Relaxed structures from a DFT study of these cases:
- an O vacancy with added 2 H near the interface of amorphous HfO2 on amorphous In3GaZn2O8
- an O vacancy near the interface of amorphous HfO2 on amorphous In3GaZn2O8

They can include metastable forms and reference structures, such as a clean host or a free molecule. Learned potentials proposed many of the starting structures, and made any amorphous part.

A periodic cell (Ga10H2Hf40In30O159Zn20, charge +3, net moment 1 μB), relaxed in HSE06:
261
Lattice="11 0 0 0 11 0 0 0 26.6804" pbc="T T T"
O 4.371 5.768 0.337
In 1.736 9.256 0.305
O 5.089 10.99 0.517
Ga 0.828 4.083 0.744
O 3.496 8.279 0.722
O 10.496 5.382 0.884
In 9.634 1.827 0.952
Zn 5.071 1.861 1.091
O 0.434 7.763 1.109
O 7.024 5.298 1.41
Zn 6.914 7.391 1.431
O 7.454 9.666 1.47
O 8.872 7.354 1.553
In 9.632 9.394 1.802
O 0.579 2.6 1.883
O 0.711 10.191 1.925
In 1.857 0.945 2.029
O 1.94 5.055 1.968
In 4.842 9.512 1.981
In 3.67 6.509 2.112
Zn 7.23 0.385 2.337
In 8.893 5.271 2.319
O 3.55 2.151 2.394
Zn 5.94 4.119 2.443
Ga 0.751 6.46 2.409
O 9.25 0.408 2.467
O 6.418 2.255 2.51
O 9.152 3.209 2.726
O 5.39 7.619 2.752
O 3.118 10.402 2.95
Zn 3.022 3.799 3.273
O 2.138 7.337 3.289
O 4.598 5.023 3.445
O 10.511 5.925 3.643
O 5.778 10.68 3.558
Zn 4.266 0.881 3.784
In 1.566 9.228 3.756
Zn 7.78 2.424 3.924
In 10.974 3.403 3.944
O 10.284 9.084 3.892
O 0.674 1.308 4.233
O 7.902 5.641 4.201
In 9.969 0.119 4.497
In 5.768 6.582 4.634
In 9.242 7.38 4.655
O 1.836 3.907 4.78
O 8.024 0.658 4.909
O 7.28 8.077 4.903
In 6.64 9.919 5.326
O 3.487 1.368 5.425
O 7.054 3.088 5.614
O 9.781 3.679 5.607
O 3.862 6.884 5.737
Ga 8.074 4.653 5.798
O 1.882 9.18 5.818
In 1.536 1.334 6.172
In 2.579 5.265 6.157
O 6.301 5.472 6.292
O 4.748 9.71 6.375
O 10.728 0.069 6.493
O 9.887 7.946 6.54
Ga 3.403 8.431 6.586
Ga 4.246 0.439 6.81
Zn 5.468 3.587 6.751
In 7.614 1.441 6.871
Zn 0.302 9.192 6.938
O 7.444 10.388 7.204
O 5.56 1.578 7.361
O 3.77 4.169 7.405
O 8.778 5.323 7.42
O 0.99 5.543 7.422
In 10.541 4.005 7.595
O 2.73 0.435 7.84
O 0.824 2.322 7.906
Ga 9.113 7.066 7.9
O 9.06 2.303 8.027
Zn 6.427 6.042 8.084
O 2.957 8.116 8.422
In 10.309 0.586 8.494
O 6.321 4.082 8.72
O 7.511 7.567 8.719
O 0.509 9.758 8.876
Zn 1.347 6.659 8.951
In 6.992 9.641 9.04
Zn 5.382 1.343 9.334
Zn 2.15 2.064 9.301
O 10.347 7.017 9.279
In 4.319 4.481 9.391
In 2.636 9.996 9.379
In 8.004 3.344 9.626
O 4.934 10.415 9.595
O 5.273 6.429 9.7
O 9.021 10.018 9.693
O 7.234 1.325 9.757
O 9.984 4.251 9.776
O 3.996 2.513 9.904
O 2.669 5.606 10.162
Ga 10.488 8.774 10.218
O 10.369 1.203 10.461
In 3.658 7.41 10.524
O 2.321 0.533 10.714
O 1.277 7.841 10.733
Ga 9.717 5.897 10.771
In 6.897 7.076 10.971
O 7.889 5.249 11.074
O 6.598 9.123 11.147
In 8.473 0.523 11.161
O 1.622 3.007 11.175
O 9.072 7.619 11.305
In 10.593 3.035 11.477
Ga 5.086 10.151 11.535
O 3.473 9.151 11.594
Zn 0.709 0.343 11.681
In 3.554 1.954 11.905
O 8.545 2.655 11.858
In 2.037 4.844 12.016
O 10.789 9.655 12.012
O 10.774 5.207 12.207
O 5.414 0.912 12.256
O 3.972 4.033 12.268
O 5.19 6.8 12.453
Zn 7.634 4.09 12.595
In 1.369 8.367 12.733
In 9.08 8.728 13.041
O 8.145 10.718 13.038
O 10.896 1.449 13.102
Ga 4.882 5.199 13.284
O 2.181 6.469 13.455
O 2.634 1.026 13.588
O 5.166 9.903 13.677
O 6.405 4.342 13.908
O 10.664 7.609 13.893
Zn 5.713 8.063 13.871
O 1.212 3.913 13.962
O 7.578 7.749 13.989
Hf 6.294 0.476 14.207
Zn 9.563 0.631 14.21
Hf 0.159 5.731 14.274
Zn 3.365 10.354 14.321
H 9.924 2.975 14.452
Hf 1.244 2.052 14.582
O 2.174 8.816 14.688
O 4.21 5.334 15.042
O 5.169 1.979 15.12
O 9.422 5.26 15.18
O 10.184 2.567 15.286
O 8.038 0.602 15.352
Zn 7.973 6.649 15.434
Hf 3.043 7.01 15.374
O 0.234 0 15.59
O 4.816 8.001 15.653
Hf 5.676 3.952 15.837
O 1.296 6.064 15.979
O 2.334 2.32 16.241
O 5.843 10.801 16.177
H 10.551 0.137 16.289
O 3.066 10.739 16.271
O 7.357 2.871 16.473
O 6.807 5.475 16.489
Hf 9.115 3.848 16.652
Hf 1.453 9.67 16.779
Hf 4.303 1.21 16.884
O 7.641 7.943 17.015
Hf 5.792 8.952 17.161
Hf 7.734 0.934 17.294
O 2.515 7.9 17.315
O 4.468 3.429 17.353
O 10.775 8.227 17.391
O 0.126 4.142 17.542
O 9.486 10.759 17.629
Hf 2.043 3.329 17.912
Hf 0.861 6.557 17.941
O 9.259 2.193 18.124
O 8.756 4.939 18.194
O 5.91 1.305 18.313
Hf 9.021 8.835 18.337
Hf 7.039 6.124 18.415
O 5.346 7.444 18.466
O 4.512 9.921 18.501
O 7.229 10.069 18.468
O 1.283 10.67 18.478
O 3.334 1.851 18.686
O 2.238 5.173 18.787
O 0.885 2.168 19.101
Hf 10.487 0.6 19.26
O 6 4.79 19.281
Hf 5.216 3.011 19.5
Hf 10.15 3.744 19.482
O 8.37 7.274 19.524
Hf 3.709 8.193 19.515
O 10.75 5.889 19.573
O 1.558 7.691 19.718
O 10.056 9.53 19.944
Hf 5.908 10.742 20.032
Hf 2.501 0.706 20.157
O 6.827 2.449 20.496
O 4.516 1.054 20.738
O 9.834 1.987 20.66
O 8.713 4.527 20.668
O 3.66 6.583 20.732
Hf 1.587 5.763 20.769
O 2.704 9.733 20.75
O 5.071 9.07 20.914
O 0.619 0.208 21.01
O 0.516 3.996 21.063
O 4.291 3.717 21.174
Hf 9.317 6.357 21.189
Hf 0.699 9.095 21.232
O 7.358 10.629 21.334
O 2.286 1.94 21.754
O 0.151 6.998 21.882
Hf 7.526 3.493 21.994
O 8.066 7.62 22.113
Hf 0.283 2.132 22.153
Hf 4.441 5.511 22.326
O 6.448 5.215 22.377
O 2.288 5.644 22.622
Hf 4.163 2.165 22.699
Hf 3.91 9.156 22.664
Hf 8.218 9.54 22.674
O 1.975 8.582 22.826
O 10.242 9.409 22.775
O 8.892 5.353 23.04
O 4.208 0.055 23.129
O 6.224 2.363 23.218
O 8.963 2.612 23.231
O 4.829 7.396 23.281
O 0.598 0.688 23.728
O 4.071 4.044 23.67
O 0.468 3.263 23.826
Hf 7.291 6.597 23.826
Hf 1.376 6.905 23.906
O 8.645 10.926 24.218
O 7.297 8.657 24.261
O 3.227 1.833 24.579
Hf 9.75 4.221 24.558
Hf 7.559 1.693 24.658
Hf 10.521 10.249 24.718
O 3.775 9.207 24.848
O 6.152 0.206 24.922
O 10.95 5.922 24.907
O 5.768 5.807 24.985
O 2.833 6.325 25.084
O 0.618 8.52 25.249
Hf 4.142 0.126 25.294
Hf 1.193 1.891 25.294
O 8.031 3.524 25.409
O 8.447 6.236 25.458
Hf 3.858 4.334 25.642
Hf 4.522 7.4 25.627
Hf 7.301 9.911 26.096
O 10.866 0.553 26.202
O 10.589 3.107 26.182
O 9.307 9.154 26.201
O 2.158 3.523 26.276
Zn 6.763 4.665 26.298
O 5.279 3.173 26.393
Hf 10.037 7.119 26.376
O 2.395 0.299 26.514
O 7.973 0.975 26.594
O 6.083 8.293 26.55

A periodic cell (Ga10H2Hf40In30O159Zn20, charge +2), relaxed in HSE06:
261
Lattice="11 0 0 0 11 0 0 0 26.6804" pbc="T T T"
O 4.388 5.776 0.346
In 1.74 9.247 0.302
O 5.077 0.016 0.542
O 3.502 8.284 0.73
Ga 0.844 4.076 0.757
O 10.515 5.383 0.921
In 9.657 1.824 0.97
Zn 5.075 1.878 1.11
O 0.44 7.77 1.126
O 7.045 5.312 1.432
Zn 6.929 7.408 1.444
O 7.465 9.667 1.477
O 8.885 7.357 1.586
In 9.639 9.398 1.815
O 0.599 2.595 1.913
O 0.717 10.195 1.934
In 1.888 0.938 1.98
O 1.956 5.057 1.975
In 4.849 9.517 1.977
In 3.675 6.518 2.112
Zn 7.234 0.413 2.297
O 3.555 2.155 2.415
Zn 5.944 4.132 2.437
In 8.905 5.268 2.354
Ga 0.756 6.454 2.414
O 9.253 0.409 2.489
O 6.433 2.278 2.533
O 9.165 3.207 2.781
O 5.389 7.625 2.76
O 3.116 10.402 2.958
Zn 3.029 3.808 3.282
O 2.142 7.34 3.292
O 4.61 5.032 3.455
O 5.782 10.704 3.539
O 10.516 5.949 3.66
Zn 4.25 0.872 3.807
In 1.563 9.228 3.758
O 10.287 9.098 3.916
Zn 7.759 2.429 3.985
In 10.987 3.399 3.981
O 7.915 5.627 4.247
O 0.637 1.322 4.293
In 9.94 0.125 4.529
In 5.779 6.582 4.641
In 9.24 7.384 4.662
O 1.847 3.958 4.78
O 7.282 8.094 4.838
O 8.012 0.681 4.951
In 6.622 9.925 5.298
O 3.465 1.357 5.44
O 9.823 3.754 5.649
O 7.088 3.082 5.705
O 3.873 6.904 5.739
O 1.855 9.162 5.82
Ga 8.085 4.654 5.862
In 1.521 1.27 6.208
In 2.606 5.284 6.179
O 6.315 5.505 6.321
O 4.722 9.715 6.336
O 10.697 0.035 6.522
O 9.869 7.891 6.559
Ga 3.386 8.439 6.609
Ga 4.226 0.428 6.837
Zn 5.482 3.578 6.811
In 7.589 1.381 6.988
Zn 0.282 9.149 6.965
O 7.441 10.309 7.153
O 5.528 1.57 7.375
O 3.797 4.221 7.443
O 1.029 5.593 7.442
O 8.754 5.282 7.527
In 10.617 4.038 7.61
O 2.696 0.391 7.833
O 0.841 2.327 7.901
Ga 9.08 7.064 7.953
O 9.07 2.313 8.058
Zn 6.337 6.107 8.1
O 2.965 8.101 8.43
In 10.328 0.553 8.528
O 6.289 4.059 8.729
O 7.483 7.59 8.735
O 0.542 9.73 8.865
Zn 1.363 6.698 9.002
In 6.991 9.72 9.063
Zn 2.123 2.042 9.338
O 10.334 7.049 9.299
Zn 5.367 1.33 9.398
In 2.631 9.979 9.43
O 7.207 0.911 9.524
In 8.097 3.589 9.485
In 4.298 4.473 9.465
O 4.823 10.397 9.586
O 5.29 6.397 9.746
O 9.087 9.986 9.679
O 10.105 4.348 9.75
O 3.981 2.502 9.906
O 2.676 5.64 10.211
Ga 10.514 8.796 10.265
O 10.424 1.196 10.459
In 3.715 7.399 10.613
O 2.276 0.548 10.721
Ga 9.752 5.971 10.83
O 1.242 7.843 10.761
In 6.953 7.111 11.014
In 8.482 0.55 11.092
O 7.938 5.291 11.079
O 6.521 9.115 11.099
O 1.635 3.043 11.158
O 8.434 2.705 11.397
In 10.585 3.07 11.419
O 9.104 7.689 11.375
Ga 5.048 10.18 11.542
O 3.426 9.159 11.594
Zn 0.72 0.419 11.832
In 3.506 1.959 11.939
In 2.038 4.842 12.071
O 10.842 9.703 12.052
O 5.371 0.953 12.167
O 4.01 4.065 12.226
O 10.779 5.214 12.224
O 5.166 6.868 12.442
Zn 7.547 3.878 12.532
In 1.385 8.39 12.766
O 8.091 10.748 12.941
O 10.736 1.655 13.054
In 9.13 8.861 13.122
Ga 4.882 5.255 13.268
O 2.215 6.491 13.449
O 2.451 0.989 13.534
O 5.153 9.975 13.63
H 7.607 2.173 13.718
O 6.447 4.484 13.854
O 10.684 7.631 13.91
Zn 5.735 8.15 13.859
O 1.224 3.952 13.989
O 7.597 7.803 13.971
Zn 9.12 1.448 14.127
Hf 6.403 0.507 14.199
Hf 0.158 5.735 14.293
Zn 3.354 10.431 14.32
Hf 1.08 2.077 14.649
O 2.242 8.814 14.702
O 4.23 5.33 15.029
O 5.17 1.983 15.073
O 9.443 5.297 15.221
O 8.118 0.334 15.404
Zn 7.957 6.642 15.389
Hf 3.082 7.018 15.383
O 10.255 2.434 15.502
O 0.43 10.961 15.548
O 4.864 8.008 15.643
Hf 5.735 3.931 15.772
H 10.553 0.09 15.94
O 1.325 6.077 15.979
O 2.364 2.36 16.208
O 5.863 10.822 16.191
O 3.118 10.748 16.295
O 7.419 2.802 16.395
O 6.813 5.463 16.471
Hf 9.209 3.765 16.565
Hf 1.497 9.692 16.789
Hf 4.356 1.235 16.854
O 7.675 7.922 17.017
Hf 5.832 8.947 17.16
Hf 7.786 0.879 17.282
O 4.577 3.417 17.334
O 2.567 7.877 17.339
O 10.817 8.212 17.406
O 0.16 4.167 17.562
O 9.526 10.715 17.674
Hf 2.049 3.319 17.895
Hf 0.894 6.543 17.936
O 9.261 2.151 18.201
O 8.754 4.835 18.182
O 5.947 1.291 18.324
Hf 9.059 8.809 18.333
Hf 7.092 6.07 18.39
O 5.379 7.426 18.456
O 4.545 9.896 18.523
O 7.254 10.041 18.477
O 1.328 10.658 18.517
O 3.365 1.871 18.68
O 2.272 5.156 18.798
O 0.899 2.157 19.096
Hf 10.505 0.592 19.257
O 6.028 4.787 19.317
Hf 5.248 3.002 19.48
Hf 10.132 3.724 19.46
O 8.396 7.236 19.52
Hf 3.747 8.167 19.496
O 10.766 5.882 19.579
O 1.585 7.676 19.734
O 10.081 9.489 19.972
Hf 5.934 10.733 20.022
Hf 2.528 0.691 20.133
O 6.839 2.428 20.517
O 4.536 1.039 20.737
O 9.859 1.973 20.693
O 8.739 4.52 20.701
O 3.685 6.568 20.74
Hf 1.603 5.744 20.763
O 2.737 9.72 20.763
O 5.103 9.055 20.925
O 0.652 0.201 21.019
O 0.534 3.984 21.064
O 4.329 3.701 21.184
Hf 9.342 6.355 21.178
Hf 0.73 9.088 21.222
O 7.378 10.623 21.346
O 2.318 1.932 21.745
O 0.172 6.986 21.901
Hf 7.534 3.48 21.994
Hf 0.325 2.132 22.129
O 8.085 7.616 22.117
Hf 4.459 5.495 22.315
O 6.469 5.207 22.399
O 2.307 5.63 22.626
Hf 3.933 9.151 22.648
Hf 4.184 2.153 22.69
Hf 8.242 9.534 22.674
O 1.997 8.573 22.84
O 10.263 9.409 22.793
O 4.238 0.047 23.139
O 8.916 5.367 23.069
O 6.237 2.357 23.248
O 8.951 2.614 23.264
O 4.844 7.389 23.297
O 0.621 0.681 23.738
O 4.086 4.035 23.68
O 0.468 3.253 23.835
Hf 7.313 6.592 23.824
Hf 1.388 6.894 23.892
O 8.654 10.919 24.246
O 7.322 8.652 24.273
O 3.236 1.822 24.584
Hf 9.758 4.218 24.564
Hf 7.571 1.7 24.677
Hf 10.54 10.249 24.715
O 10.969 5.917 24.931
O 3.785 9.207 24.859
O 6.168 0.203 24.952
O 5.79 5.809 25
O 2.846 6.322 25.091
Hf 4.158 0.122 25.296
Hf 1.202 1.897 25.288
O 0.628 8.515 25.258
O 8.057 3.518 25.457
O 8.455 6.239 25.486
Hf 3.873 4.341 25.645
Hf 4.537 7.401 25.616
Hf 7.33 9.9 26.092
O 10.879 0.562 26.211
O 10.611 3.115 26.209
O 9.33 9.151 26.223
O 2.181 3.515 26.293
Zn 6.788 4.685 26.311
O 5.295 3.192 26.422
Hf 10.052 7.113 26.388
O 2.405 0.293 26.53
O 7.984 0.973 26.63
O 6.086 8.307 26.564

A periodic cell (Ga10H2Hf40In30O159Zn20, charge +2), relaxed in HSE06:
261
Lattice="11 0 0 0 11 0 0 0 26.6804" pbc="T T T"
O 4.394 5.767 0.343
In 1.745 9.238 0.301
O 5.078 0.011 0.539
O 3.508 8.276 0.726
Ga 0.848 4.071 0.754
O 10.515 5.376 0.919
In 9.661 1.821 0.968
Zn 5.079 1.875 1.102
O 0.445 7.762 1.124
O 7.047 5.309 1.43
Zn 6.932 7.405 1.442
O 7.466 9.662 1.472
O 8.889 7.354 1.581
In 9.641 9.396 1.813
O 0.601 2.59 1.909
O 0.72 10.19 1.929
In 1.888 0.934 1.976
O 1.96 5.057 1.967
In 4.852 9.514 1.974
In 3.677 6.514 2.108
Zn 7.239 0.413 2.289
O 3.556 2.155 2.401
Zn 5.943 4.133 2.437
In 8.907 5.269 2.354
Ga 0.76 6.451 2.415
O 9.255 0.407 2.484
O 6.434 2.279 2.523
O 9.167 3.208 2.779
O 5.391 7.623 2.755
O 3.118 10.399 2.952
Zn 3.028 3.804 3.274
O 2.145 7.339 3.292
O 4.608 5.031 3.453
O 5.784 10.706 3.531
O 10.519 5.949 3.659
Zn 4.253 0.874 3.791
In 1.562 9.227 3.757
O 10.288 9.101 3.912
Zn 7.758 2.435 3.977
In 10.979 3.399 3.986
O 7.92 5.635 4.246
O 0.634 1.323 4.293
In 9.938 0.127 4.529
In 5.778 6.592 4.639
In 9.243 7.388 4.663
O 1.841 3.962 4.764
O 7.283 8.103 4.829
O 8.014 0.696 4.943
In 6.629 9.936 5.292
O 3.453 1.364 5.416
O 7.08 3.094 5.69
O 9.816 3.748 5.658
O 3.865 6.914 5.736
O 1.849 9.175 5.819
Ga 8.083 4.662 5.862
In 1.517 1.275 6.209
In 2.589 5.294 6.159
O 6.309 5.512 6.313
O 4.726 9.721 6.332
O 10.688 0.052 6.526
O 9.871 7.911 6.554
Ga 3.383 8.451 6.603
Ga 4.221 0.437 6.806
Zn 5.468 3.593 6.788
In 7.589 1.409 6.984
Zn 0.278 9.172 6.975
O 7.442 10.337 7.137
O 5.52 1.577 7.348
O 3.771 4.213 7.414
O 1.01 5.595 7.421
O 8.746 5.304 7.523
In 10.597 4.039 7.629
O 2.703 0.4 7.817
O 0.827 2.323 7.907
Ga 9.067 7.088 7.945
O 9.036 2.343 8.093
Zn 6.339 6.113 8.095
O 2.96 8.129 8.425
In 10.325 0.594 8.531
O 6.253 4.045 8.701
O 7.459 7.639 8.682
O 0.548 9.766 8.874
Zn 1.337 6.697 8.979
In 7 9.738 9.044
O 10.336 7.08 9.278
Zn 5.35 1.371 9.351
Zn 2.074 2.091 9.377
In 4.281 4.49 9.431
In 2.627 10.016 9.426
O 7.167 0.872 9.527
In 8.073 3.676 9.524
O 4.796 10.453 9.644
O 5.26 6.423 9.715
O 9.101 10.006 9.661
O 10.149 4.333 9.76
O 3.958 2.52 9.91
O 2.652 5.641 10.174
Ga 10.52 8.814 10.266
O 10.409 1.24 10.47
In 3.675 7.422 10.558
O 2.282 0.571 10.736
O 1.258 7.847 10.749
O 7.972 5.397 10.812
Ga 9.745 5.996 10.8
In 6.944 7.126 10.977
In 8.487 0.541 11.066
O 6.543 9.145 11.092
O 1.575 3.04 11.191
O 8.313 2.688 11.403
O 9.132 7.734 11.374
In 10.49 3.108 11.483
Ga 5.069 10.2 11.542
O 3.436 9.162 11.596
Zn 0.708 0.453 11.815
In 3.475 1.993 11.941
In 2.008 4.864 12.035
O 10.869 9.723 12.049
O 5.487 1.142 12.243
O 3.981 4.089 12.19
O 10.773 5.246 12.219
O 5.218 6.86 12.435
Zn 6.822 2.837 12.57
In 1.405 8.403 12.754
O 8.133 10.766 12.957
O 10.73 1.657 13.064
In 9.154 8.864 13.123
Ga 4.92 5.238 13.23
O 2.22 6.495 13.437
O 2.466 1.013 13.543
O 5.136 10.007 13.546
O 6.361 4.241 13.754
Zn 5.731 8.156 13.833
H 7.582 2.022 13.876
O 10.705 7.652 13.918
O 1.217 3.96 13.989
O 7.602 7.886 14.03
Zn 9.208 1.261 14.178
Hf 6.423 0.433 14.285
Hf 0.163 5.751 14.283
Zn 3.339 10.442 14.322
Hf 1.085 2.099 14.653
O 2.256 8.815 14.696
O 4.275 5.348 15.005
O 5.175 1.926 15.098
O 9.476 5.324 15.256
Zn 7.993 6.657 15.377
Hf 3.096 7.009 15.362
O 8.141 0.25 15.459
O 10.252 2.408 15.511
O 4.872 8.026 15.618
O 0.421 10.94 15.553
Hf 5.744 3.903 15.736
H 10.575 0.081 16.007
O 1.347 6.068 15.97
O 2.364 2.351 16.212
O 5.849 10.774 16.201
O 3.116 10.74 16.295
O 7.433 2.761 16.38
O 6.859 5.419 16.418
Hf 9.205 3.762 16.545
Hf 1.504 9.674 16.789
Hf 4.359 1.216 16.871
O 7.681 7.886 17.032
Hf 5.842 8.911 17.165
Hf 7.809 0.872 17.323
O 4.589 3.389 17.314
O 2.578 7.865 17.333
O 10.822 8.194 17.407
O 0.165 4.151 17.556
O 9.545 10.696 17.695
Hf 2.052 3.305 17.899
Hf 0.906 6.526 17.926
O 9.266 2.131 18.211
O 8.755 4.8 18.183
O 5.959 1.268 18.33
Hf 9.069 8.787 18.342
Hf 7.108 6.043 18.358
O 5.373 7.39 18.439
O 4.554 9.872 18.523
O 7.266 10.019 18.48
O 1.34 10.639 18.52
O 3.373 1.863 18.689
O 2.281 5.143 18.794
O 0.904 2.139 19.095
Hf 10.521 0.573 19.271
O 6.03 4.774 19.288
Hf 5.259 2.992 19.474
Hf 10.139 3.705 19.455
O 8.394 7.205 19.513
Hf 3.749 8.144 19.49
O 10.772 5.867 19.571
O 1.593 7.66 19.729
O 10.086 9.459 19.984
Hf 5.938 10.706 20.024
Hf 2.541 0.672 20.137
O 6.85 2.427 20.512
O 4.547 1.018 20.737
O 9.87 1.956 20.698
O 8.752 4.502 20.701
O 3.691 6.549 20.736
Hf 1.608 5.729 20.759
O 2.748 9.7 20.763
O 5.112 9.03 20.923
O 0.665 0.181 21.025
O 0.545 3.969 21.058
O 4.341 3.688 21.18
Hf 9.347 6.34 21.172
Hf 0.741 9.067 21.225
O 7.388 10.612 21.341
O 2.328 1.919 21.742
O 0.179 6.971 21.897
Hf 7.543 3.472 21.996
Hf 0.337 2.121 22.131
O 8.095 7.606 22.112
Hf 4.466 5.482 22.313
O 6.476 5.198 22.392
O 2.313 5.616 22.623
Hf 3.941 9.137 22.646
Hf 4.194 2.141 22.688
Hf 8.255 9.522 22.67
O 2.006 8.557 22.841
O 10.274 9.396 22.796
O 4.245 0.034 23.136
O 8.92 5.354 23.065
O 6.245 2.346 23.245
O 8.958 2.604 23.266
O 4.851 7.376 23.294
O 0.629 0.672 23.738
O 4.093 4.023 23.676
O 0.476 3.245 23.832
Hf 7.319 6.584 23.82
Hf 1.394 6.88 23.89
O 8.661 10.909 24.243
O 7.329 8.643 24.266
O 3.244 1.812 24.581
Hf 9.763 4.209 24.562
Hf 7.578 1.691 24.677
Hf 10.547 10.24 24.716
O 6.174 0.193 24.949
O 10.975 5.906 24.93
O 3.793 9.196 24.855
O 5.796 5.798 24.996
O 2.853 6.31 25.088
Hf 4.163 0.111 25.292
Hf 1.209 1.889 25.288
O 0.634 8.505 25.257
O 8.062 3.51 25.456
O 8.461 6.232 25.48
Hf 3.878 4.332 25.641
Hf 4.543 7.39 25.614
Hf 7.336 9.892 26.087
O 10.883 0.557 26.209
O 10.617 3.108 26.205
O 9.336 9.144 26.22
O 2.186 3.507 26.291
Zn 6.794 4.678 26.311
O 5.303 3.184 26.412
Hf 10.057 7.105 26.386
O 2.408 0.284 26.524
O 7.989 0.966 26.628
O 6.093 8.298 26.557
